Relaxed point defects in Sc8ZrN6 (R-3)

Each is one defect in a periodic cell, named by the atoms that it adds and removes. Nearby atoms may have rearranged, and its site needn't be the most stable one. Unless it was free, the lattice is the bulk crystal's, which may come from another functional.

One interstitial N atom (N31Sc40Zr5), relaxed in r2SCAN with the lattice free:
76
Lattice="0.0031 9.6496 -0.0076 5.5683 -3.221 7.9098 13.9218 4.8292 -0.0016" pbc="T T T"
Sc 2.786 1.607 0.008
Sc 5.563 3.222 0.001
Zr 2.795 4.82 0
Zr 8.356 4.826 0.01
Zr 13.916 4.832 0.02
Sc 5.572 6.432 0.007
Sc 11.148 6.43 0.018
Sc 2.798 8.046 -0.006
Sc 13.925 8.045 0.011
Zr 5.567 9.646 -0.004
Zr 11.148 9.656 0.016
Sc 8.361 11.267 0.018
Sc 13.917 11.256 0.017
Sc 11.142 12.87 0.005
N 4.645 1.611 1.349
N 4.649 4.826 1.348
N 1.861 6.432 1.346
N 7.429 6.436 1.347
N 4.645 8.04 1.342
N 7.429 9.654 1.343
N 10.213 11.259 1.349
N 13.003 12.872 1.348
N 1.86 0.001 1.354
N 1.861 3.217 1.352
N 7.427 3.221 1.355
N 10.208 4.83 1.352
N 12.998 6.438 1.359
N 10.214 8.043 1.35
N 13 9.652 1.356
Sc 3.703 0.002 2.502
Sc 6.514 1.63 2.499
Sc 3.722 3.207 2.498
Sc 6.496 4.819 2.499
Sc 3.725 6.444 2.494
Sc 14.847 6.447 2.502
Sc 9.285 6.457 2.492
Sc 6.505 8.032 2.494
Sc 12.08 8.033 2.503
Sc 9.265 9.642 2.489
Sc 14.829 9.658 2.498
Sc 14.877 12.859 2.487
Sc 9.362 3.213 2.559
Sc 12.021 4.766 2.559
Sc 12.037 11.331 2.552
N 11.14 3.216 3.964
Sc 4.636 -1.605 5.432
Sc 7.433 -0.015 5.427
Sc 4.655 1.6 5.429
Sc 10.259 1.666 5.37
Sc 7.406 3.222 5.434
Sc 12.918 3.218 5.37
Sc 10.246 4.749 5.37
Sc 4.636 4.808 5.428
Sc 15.766 4.801 5.43
Sc 7.454 6.423 5.423
Sc 13.018 6.439 5.432
Sc 10.203 8.048 5.419
Sc 15.778 8.049 5.427
Sc 12.998 9.623 5.429
Sc 15.787 11.262 5.422
N 6.497 -1.615 6.578
N 9.282 -0.007 6.57
N 6.498 1.601 6.577
N 12.072 1.601 6.577
N 9.28 3.209 6.573
N 14.853 3.21 6.574
N 6.5 4.819 6.576
N 12.069 4.822 6.573
N 17.635 4.82 6.58
N 9.283 6.429 6.566
N 14.854 6.427 6.578
N 12.069 8.038 6.571
N 17.638 8.041 6.579
N 14.854 9.645 6.574
N 17.634 11.254 6.573
Sc 13.922 4.814 7.904
